Relaxed surfaces of KSbP2Se6 (P21)

Miller indices refer to the conventional cell with roughly a = 6.9 Å, b = 7.8 Å, c = 10.1 Å, beta = 91.5°. A slab's termination, or an adsorbate's site, needn't be the most stable one. Unless it was free, the lattice is the bulk crystal's, which may come from another functional.

A (10-1) slab (4 K, 8 P, 4 Sb and 24 Se atoms), relaxed in r2SCAN+rVV10:
40
Lattice="7.9629 0 0 0 12.0414 0 0 0 25.52" pbc="T T F"
Se 3.292 4.992 7.841
Se 7.3 10.858 7.947
Se 1.535 1.719 8.071
Se 0.698 7.436 8.383
K 3.936 11.317 8.809
Se 5.603 2.22 9.052
P 2.324 3.394 9.102
Sb 5.668 5.182 9.056
Se 4.759 7.812 9.338
P 0.044 9.376 9.27
Se 0.8 4.284 10.444
P 4.007 2.726 10.458
P 6.329 8.704 10.621
Se 1.611 9.883 10.708
Sb 1.697 6.89 10.799
K 7.955 0.802 10.932
Se 4.673 4.654 11.412
Se 5.584 10.414 11.703
Se 3.297 1.252 11.805
Se 7.269 7.165 11.97
Se 3.287 8.701 13.55
Se 7.278 2.573 13.715
Se 1.603 5.452 13.817
Se 0.691 11.212 14.108
K 3.974 3.023 14.588
Sb 5.678 8.977 14.721
Se 5.593 5.983 14.812
P 2.347 7.163 14.899
P 0.026 1.099 15.062
Se 4.781 11.583 15.076
Se 0.777 8.054 16.182
P 4.026 6.49 16.25
P 6.305 0.431 16.418
Se 1.622 1.605 16.468
Sb 1.686 10.684 16.464
K 7.917 4.549 16.711
Se 4.679 8.431 17.137
Se 5.516 2.106 17.449
Se 3.318 5.008 17.573
Se 7.274 10.874 17.679

A (100) slab (4 K, 8 P, 4 Sb and 24 Se atoms), relaxed in r2SCAN+rVV10:
40
Lattice="7.9629 0 0 0 10.0148 0 0 0 30.423" pbc="T T F"
Se 1.432 2.376 7.785
Se 5.576 2.153 8.838
Se 3.278 5.095 9.462
P 2.28 3.077 9.574
K 0.052 10.005 9.786
P 3.971 1.72 10.27
Sb 5.673 4.477 10.486
Se 3.319 9.744 10.559
Se 0.806 3.047 11.246
Se 0.736 6.805 11.349
Se 4.653 2.764 12.158
Se 4.776 6.538 12.317
Se 7.262 9.83 12.976
Sb 1.738 4.913 13.058
P 0.053 7.85 13.191
P 6.325 6.523 13.869
K 3.965 9.656 13.882
Se 7.283 4.503 14.117
Se 1.656 2.165 14.648
Se 1.595 7.474 14.683
Se 5.576 1.998 15.74
Se 5.637 7.307 15.775
Se 3.301 4.969 16.306
K 7.946 9.83 16.541
P 2.344 2.949 16.554
P 4.035 1.622 17.232
Sb 5.72 4.559 17.365
Se 3.281 9.656 17.447
Se 0.794 2.934 18.107
Se 0.672 6.708 18.265
Se 4.717 2.667 19.074
Se 4.787 6.424 19.177
Sb 1.692 4.995 19.937
Se 7.301 9.743 19.864
P 7.953 7.752 20.153
K 4.033 9.482 20.637
P 6.262 6.395 20.849
Se 7.26 4.377 20.961
Se 1.595 7.318 21.585
Se 5.413 7.096 22.638

A (10-2) slab (6 K, 12 P, 6 Sb and 36 Se atoms), relaxed in r2SCAN+rVV10:
60
Lattice="7.9629 0 0 0 16.8681 0 0 0 30.6146" pbc="T T F"
Se 7.335 9.552 7.68
K 4.043 9.865 8.474
Se 0.722 6.526 9.295
P 0.039 8.649 9.467
Se 3.314 3.984 9.64
Se 4.801 7.108 10.101
Sb 5.71 4.492 10.728
Se 1.596 9.615 10.665
Se 1.531 0.998 10.972
P 6.326 8.46 10.982
P 2.311 2.933 11.366
Se 5.588 10.427 11.426
Se 5.59 1.777 11.727
Sb 1.731 6.889 11.734
Se 7.284 15.052 11.848
Se 0.813 4.253 12.31
K 3.913 15.797 12.534
Se 7.299 7.492 12.769
P 3.991 2.752 12.876
Se 4.707 4.875 13.104
Se 0.654 11.973 13.441
P 0.007 14.1 13.604
Se 3.245 9.442 13.73
K 7.951 1.085 13.966
Se 4.711 12.693 14.178
Se 3.285 1.828 14.646
Sb 5.644 10.096 14.721
Se 1.578 15.072 14.785
Se 1.578 6.471 15.087
P 6.282 13.952 15.095
P 2.3 8.457 15.52
Se 5.56 15.939 15.528
Se 5.56 7.337 15.829
Sb 1.663 12.314 15.893
Se 7.267 3.713 15.969
Se 0.729 9.716 16.436
K 3.97 4.456 16.648
Se 7.227 12.968 16.884
P 3.989 8.309 17.01
Se 4.636 10.437 17.174
Se 0.726 0.666 17.511
P 0.009 2.789 17.739
Se 3.317 14.918 17.845
K 7.895 6.613 18.08
Se 4.795 1.289 18.304
Se 3.302 7.358 18.766
Se 1.609 3.764 18.888
Sb 5.712 15.521 18.88
P 6.292 2.609 19.249
Se 1.606 11.983 19.189
Se 5.512 4.543 19.643
P 2.345 13.95 19.632
Sb 1.728 1.049 19.887
Se 5.577 12.795 19.949
Se 0.82 15.302 20.514
Se 7.295 1.558 20.975
P 4.02 13.761 21.147
Se 4.703 15.883 21.32
K 0.062 12.545 22.141
Se 3.354 12.858 22.935

A (011) slab (8 K, 16 P, 8 Sb and 48 Se atoms), relaxed in r2SCAN+rVV10 with the first 30 atoms held:
80
Lattice="12.7947 0 0 -0.2125 13.7706 0 0 0 28.0247" pbc="T T F"
Se 5.396 3.14 12.085
Se 5.29 10.026 12.085
Se 9.413 2.448 12.242
Se 9.307 9.333 12.242
Se 6.563 6.444 12.327
Se 6.457 13.329 12.327
Se 2.801 5.968 12.376
Se 2.695 12.853 12.376
Se 12.685 0.74 12.616
Se 12.579 7.625 12.616
K 9.793 5.724 12.777
K 9.687 12.609 12.777
Sb 4.608 4.87 14.012
Sb 4.501 11.756 14.012
Se 2.554 3.045 14.473
Se 2.448 9.93 14.473
Se 5.736 1.248 15.187
Se 5.63 8.133 15.187
Se 11.913 4.768 15.313
Se 11.806 11.653 15.313
Se 7.8 4.199 15.375
Se 7.694 11.085 15.375
Se 9.034 0.733 15.51
Se 8.928 7.619 15.51
P 3.564 1.509 15.704
Se 2.366 6.527 15.654
P 3.458 8.395 15.704
Se 2.26 13.412 15.654
K 12.387 1.505 15.853
K 12.281 8.39 15.853
Se 10.298 2.935 8.216
Se 10.409 9.963 8.336
Se 0.748 1.181 8.926
Se 0.701 8.015 8.887
Sb 12.165 11.816 9.04
Se 2.791 4.174 9.114
Se 6.94 4.737 9.073
Se 2.818 11.012 9.081
Se 6.874 11.58 9.093
Se 4.05 0.671 9.3
Se 10.197 6.52 9.292
Se 4.015 7.563 9.318
P 11.372 1.601 9.411
Se 10.108 13.339 9.443
P 11.342 8.281 9.474
K 7.416 1.468 9.56
K 7.399 8.29 9.633
P 3.793 5.626 10.394
P 3.724 12.594 10.388
Sb 2.227 9.039 10.798
P 5.895 4.961 10.891
P 5.793 11.847 10.886
Sb 1.926 2.344 11.034
Se 12.656 4.045 11.398
Se 12.587 10.919 11.498
P 11.427 2.207 11.596
P 11.309 9.019 11.601
P 8.675 5.743 16.519
P 8.706 12.637 16.641
P 10.746 4.957 17.038
Sb 6.906 9.359 17.244
P 10.747 11.854 17.215
Sb 6.942 1.65 17.499
Se 4.839 4.116 17.583
Se 4.723 10.965 17.617
P 3.589 2.378 17.807
P 3.526 9.095 17.864
Se 10.195 10.028 18.228
Se 10.325 3.128 18.326
Se 1.557 2.491 18.485
Se 1.49 9.293 18.509
Se 7.483 12.981 18.45
Se 11.429 13.466 18.488
Se 7.765 5.999 18.63
Se 11.547 6.387 18.616
K 2.199 5.711 18.839
K 1.723 12.609 18.771
Se 4.741 0.844 18.917
Se 4.788 7.698 18.918
Sb 9.745 5.072 19.974
